Relaxed structures: R-3m NaYS2(10-14) on P21/c TaON(111)

3 cells of NaYS2(10-14) on 2 of TaON(111), with [20-2-1] along [10-1]; the film is strained by +1.4% and −3.5% in the plane and +0.8% along its normal. The learned potential PET-MAD placed the film on the substrate, for up to three pairs of terminations. DFT then relaxed up to 6 Å on each side of the interface, with the rest of the substrate held and the rest of the film rigid, and the same atoms of each slab alone.

The interface (56 N, 21 Na, 56 O, 42 S, 56 Ta and 21 Y atoms), relaxed in r2SCAN+rVV10:
252
Lattice="4.0817 6.5724 0 -10.044 6.5724 0 0 0 51.2" pbc="T T F"
O -1.153 1.252 6.711
O -4.134 7.824 6.711
N -7.026 8.486 6.912
N 0.037 8.486 6.912
O -9.031 6.114 7.039
O -1.968 6.114 7.039
N -5.738 5.186 7.133
N 1.325 5.186 7.133
Ta -7.304 6.607 7.626
Ta -0.241 6.607 7.626
Ta -3.998 6.147 7.661
Ta 3.065 6.147 7.661
Ta -2.244 2.42 7.889
Ta 1.749 3.251 7.863
Ta -5.225 8.993 7.889
Ta -1.232 9.823 7.863
N -3.519 4.091 8.204
N -6.5 10.664 8.204
O -0.311 3.184 8.277
O -3.292 9.756 8.277
N -5.484 7.248 8.75
N 1.579 7.248 8.75
O -8.288 7.982 8.936
O -1.226 7.982 8.936
O -7.597 5.623 9.372
O -0.534 5.623 9.372
N -3.35 6.269 9.593
N 3.713 6.269 9.593
O -5.471 3.898 9.814
O 1.592 3.898 9.814
N -2.194 2.898 9.985
N -5.176 9.471 9.985
Ta -3.572 4.359 10.333
Ta -6.553 10.932 10.333
Ta -0.428 3.874 10.353
Ta -3.41 10.447 10.353
Ta -8.65 6.983 10.64
Ta -1.587 6.983 10.64
Ta -4.776 7.443 10.643
Ta 2.287 7.443 10.643
N -0.013 1.858 10.986
N -2.994 8.431 10.986
O -6.759 7.419 11.169
O 0.303 7.419 11.169
N -1.863 5.051 11.394
N -4.844 11.623 11.394
O -4.64 5.738 11.652
O 2.423 5.738 11.652
O -4.044 3.359 12.082
O -7.025 9.931 12.082
N 0.247 4.057 12.322
N -2.734 10.629 12.322
O -1.926 1.705 12.588
O -4.907 8.277 12.588
N -8.681 7.259 12.743
N -1.618 7.259 12.743
Ta -0.031 2.146 13.088
Ta -6.886 8.227 13.137
Ta 0.177 8.227 13.137
Ta -3.013 8.719 13.088
Ta -1.202 5.234 13.333
Ta -4.183 11.806 13.333
Ta -5.075 4.742 13.381
Ta 1.988 4.742 13.381
N -6.47 6.202 13.727
N 0.593 6.202 13.727
O -3.181 5.183 13.882
O -6.162 11.756 13.882
N 1.71 2.832 14.148
N -1.272 9.404 14.148
O -1.063 3.529 14.388
O -4.044 10.102 14.388
O -0.46 1.133 14.823
O -3.441 7.705 14.823
N -6.213 8.403 15.063
N 0.85 8.403 15.063
O -8.386 6.051 15.329
O -1.323 6.051 15.329
N -5.097 5.033 15.484
N 1.966 5.033 15.484
Ta -6.491 6.493 15.829
Ta 0.572 6.493 15.829
Ta -3.302 6.001 15.878
Ta -6.283 12.574 15.878
Ta -1.491 2.516 16.122
Ta -4.472 9.089 16.122
Ta -7.662 9.58 16.074
Ta -0.599 9.58 16.074
N -2.885 3.976 16.468
N -5.866 10.548 16.468
O 0.403 2.958 16.623
O -2.578 9.53 16.623
N -4.75 7.178 16.889
N 2.313 7.178 16.889
O -7.523 7.876 17.129
O -0.46 7.876 17.129
O -6.919 5.479 17.564
O 0.143 5.479 17.564
N -2.629 6.177 17.804
N -5.61 12.75 17.804
O -4.802 3.826 18.07
O 2.261 3.826 18.07
N -1.513 2.807 18.225
N -4.494 9.38 18.225
Ta 0.282 3.775 18.619
Ta -2.907 4.267 18.571
Ta -2.699 10.348 18.619
Ta -5.888 10.839 18.571
Ta -1.096 0.782 18.815
Ta -4.077 7.354 18.815
Ta -7.951 6.863 18.863
Ta -0.888 6.863 18.863
N 0.699 1.75 19.209
N -2.282 8.322 19.209
O -6.056 7.304 19.364
O 1.007 7.304 19.364
N -1.166 4.952 19.63
N -4.147 11.525 19.63
O -3.939 5.65 19.87
O 3.124 5.65 19.87
O -3.341 3.249 20.266
O -6.326 9.854 20.328
N -2.045 10.552 20.533
N 0.95 3.944 20.571
O -1.207 1.577 20.813
O -4.219 8.183 20.768
N -0.898 7.124 20.951
N -7.992 7.166 20.984
Ta -6.198 8.148 21.343
Ta 0.879 8.124 21.296
Ta -2.314 8.593 21.275
Ta 0.664 2.041 21.352
Ta -4.447 4.646 21.547
Ta -0.486 5.11 21.572
Ta -7.579 5.153 21.598
Ta 2.713 4.642 21.682
N -5.792 6.138 21.94
O -2.507 5.059 22.05
N 1.304 6.081 21.992
O -5.462 11.675 22.199
N -0.56 9.284 22.273
N -7.616 9.33 22.444
O -0.4 3.392 22.613
O -3.345 9.968 22.559
O -2.711 7.559 22.898
O 0.269 1.011 23.126
N -2.526 1.761 23.197
N -5.49 8.342 23.227
N -4.518 4.878 23.637
O -7.647 5.884 23.682
O -0.631 5.875 23.656
N 2.677 4.952 23.863
Ta -2.676 5.754 23.962
Ta -5.74 6.52 24.047
Ta 1.264 6.555 24.031
Ta -4.019 2.928 24.155
Ta -3.662 8.901 24.262
Ta -5.593 12.503 24.258
Ta -0.799 2.47 24.408
Ta -6.872 9.474 24.41
N -2.282 3.903 24.717
O -1.903 9.353 24.808
N -3.911 6.974 24.941
N -5.02 10.319 24.874
O 0.932 2.908 24.973
N 2.898 7.148 25.122
O 0.142 7.876 25.24
O -6.695 7.795 25.311
S -8.895 6.558 26.599
S -5.527 4.681 27.076
Y -4.131 10.667 27.231
Y -0.712 8.57 27.283
Na 0.574 3.132 27.391
Na -2.823 5.231 27.435
S -0.026 5.867 27.437
Y 2.599 6.53 27.398
S -6.877 10.289 27.396
S -2.069 2.529 27.509
Na -6.163 7.386 27.47
S -3.396 8.123 27.52
S -4.126 10.795 29.994
Na -5.459 4.802 30.063
S 2.637 6.362 30.122
S -0.741 8.554 30.057
Y -0.073 5.897 30.179
Y -3.407 8.126 30.209
Y -6.784 10.276 30.164
Na -2.122 2.617 30.256
S 0.605 3.219 30.3
S -2.751 5.456 30.295
Na -8.812 6.978 30.323
S -6.108 7.617 30.282
S -0.085 5.877 32.938
S -3.433 8.068 32.938
S -6.782 10.258 32.938
Y 0.593 3.209 33.026
Y -2.755 5.399 33.026
Na 2.633 6.495 33.026
Y -6.103 7.59 33.026
Na -0.715 8.686 33.026
Na -4.063 10.877 33.026
S -2.08 2.733 33.114
S -5.428 4.924 33.114
S -8.776 7.115 33.114
S 0.587 3.169 35.772
S -2.761 5.36 35.772
S -6.109 7.55 35.772
Y -2.083 2.692 35.861
Y -5.431 4.882 35.861
Na -0.043 5.978 35.861
S 2.674 6.597 35.949
Y -8.779 7.073 35.861
Na -3.391 8.169 35.861
S -0.674 8.788 35.949
Na -6.739 10.359 35.861
S -4.022 10.979 35.949
S -2.088 2.652 38.607
S -5.436 4.843 38.607
S -8.784 7.033 38.607
Na 0.63 3.27 38.695
Na -2.718 5.461 38.695
Y 2.671 6.556 38.696
Na -6.066 7.651 38.695
Y -0.677 8.747 38.696
Y -4.025 10.938 38.696
S -0.002 6.08 38.784
S -3.35 8.271 38.784
S -6.698 10.462 38.784
S 2.66 6.526 41.437
S -0.688 8.717 41.437
S -4.036 10.908 41.437
Y -0.004 6.068 41.542
Y -3.352 8.259 41.542
Y -6.699 10.45 41.542
Na -2.065 2.753 41.554
S 0.654 3.384 41.566
Na -5.413 4.944 41.554
S -2.694 5.575 41.566
Na -8.761 7.135 41.554
S -6.042 7.766 41.566
Y 0.588 3.258 44.207
Y -2.76 5.449 44.207
Y -6.108 7.64 44.207
S -0.062 5.954 44.275
S -3.41 8.145 44.275
S -6.758 10.336 44.275
Na 2.692 6.645 44.364
Na -0.656 8.835 44.364
Na -4.004 11.026 44.364
S -2.024 2.895 44.511
S -5.372 5.086 44.511
S -8.72 7.277 44.511

The strained slab of R-3m NaYS2(10-14) alone (21 Na, 42 S and 21 Y atoms), relaxed in r2SCAN+rVV10:
84
Lattice="4.0817 6.5724 0 -10.044 6.5724 0 0 0 30.72" pbc="T T F"
S -2.178 2.506 6.712
S -5.525 4.697 6.714
S -8.873 6.889 6.714
Na 0.536 3.13 6.848
Na -2.811 5.319 6.853
S -0.06 6.022 6.941
Na -6.157 7.508 6.852
S -3.408 8.214 6.941
S -6.756 10.405 6.941
Y 2.639 6.526 7.016
Y -0.71 8.714 7.012
Y -4.059 10.907 7.015
Na -2.142 2.646 9.658
Na -5.489 4.837 9.658
Y -0.12 5.901 9.675
S 2.568 6.396 9.655
Na -8.839 7.024 9.672
Y -3.468 8.092 9.675
S -0.78 8.586 9.653
Y -6.817 10.281 9.676
S -4.129 10.778 9.656
S 0.563 3.255 9.781
S -2.785 5.447 9.781
S -6.133 7.637 9.781
S -0.125 5.888 12.435
S -3.473 8.079 12.435
S -6.821 10.27 12.435
Y 0.553 3.22 12.523
Y -2.795 5.411 12.523
Na 2.593 6.506 12.523
Y -6.143 7.602 12.523
Na -0.755 8.697 12.523
Na -4.103 10.888 12.523
S -2.12 2.744 12.611
S -5.468 4.935 12.611
S -8.816 7.126 12.611
S 0.548 3.18 15.27
S -2.8 5.371 15.27
S -6.148 7.562 15.27
Y -2.122 2.703 15.358
Y -5.47 4.894 15.358
Na -0.082 5.989 15.358
S 2.634 6.609 15.446
Y -8.818 7.084 15.358
Na -3.43 8.18 15.358
S -0.714 8.8 15.446
Na -6.778 10.371 15.358
S -4.062 10.99 15.446
S -2.128 2.663 18.104
S -5.476 4.854 18.104
S -8.824 7.045 18.104
Na 0.59 3.281 18.192
Na -2.758 5.472 18.192
Y 2.632 6.567 18.193
Na -6.106 7.663 18.192
Y -0.716 8.758 18.193
Y -4.064 10.949 18.193
S -0.041 6.091 18.281
S -3.389 8.282 18.281
S -6.737 10.473 18.281
S 2.621 6.538 20.934
S -0.727 8.729 20.934
S -4.075 10.919 20.934
Y -0.043 6.079 21.039
Y -3.391 8.27 21.039
Y -6.739 10.461 21.039
Na -2.104 2.765 21.051
S 0.615 3.396 21.063
Na -5.452 4.955 21.051
S -2.733 5.586 21.063
Na -8.8 7.146 21.051
S -6.081 7.777 21.063
Y 0.549 3.27 23.704
Y -2.799 5.46 23.704
Y -6.147 7.651 23.704
S -0.102 5.966 23.772
S -3.45 8.156 23.772
S -6.798 10.347 23.772
Na 2.653 6.656 23.861
Na -0.695 8.847 23.861
Na -4.043 11.038 23.861
S -2.064 2.907 24.008
S -5.412 5.097 24.008
S -8.76 7.288 24.008
